Relaxed structures from a DFT study of the gas-phase ligand exchange WOCl4 + AlI3 → WOCl3I + AlClI2

They can include metastable forms and fragments. Learned potentials proposed many of the starting structures.

A free molecule (3 Cl, 1 I, 1 O and 1 W atoms, singlet), relaxed in ωB97X-D3(BJ):
6
pbc="F F F"
W -0.126 -0.009 -0.017
Cl -0.3 -1.569 -1.674
Cl 0.251 -1.755 1.403
Cl 0.413 1.482 -1.658
I 1.431 1.398 1.556
O -1.668 0.453 0.39

The products' complex (1 Al, 4 Cl, 3 I, 1 O and 1 W atoms, singlet), relaxed in ωB97X-D3(BJ):
10
pbc="F F F"
W -0.456 1.017 1.038
Cl 0.063 0.999 -1.423
Cl 0.238 -1.578 0.656
Cl 1.8 1.223 1.201
Cl -2.453 0.214 0.314
O -0.848 2.632 1.078
Al 0.591 -1.206 -1.478
I -1.082 -2.325 -2.861
I 2.965 -1.366 -2.025
I -0.819 0.39 3.5

The products' complex (1 Al, 4 Cl, 3 I, 1 O and 1 W atoms, singlet), relaxed in ωB97X-D3(BJ):
10
pbc="F F F"
W 0.475 0.478 1.426
Cl 2.351 1.591 1.932
Cl -1.459 -0.687 0.348
Cl -0.724 2.343 0.931
Cl 1.508 -1.521 1.136
O -0.156 0.196 2.942
Al -0.737 -0.679 -1.81
I -2.464 0.454 -3.114
I 1.297 0.8 -1.447
I -0.091 -2.975 -2.343
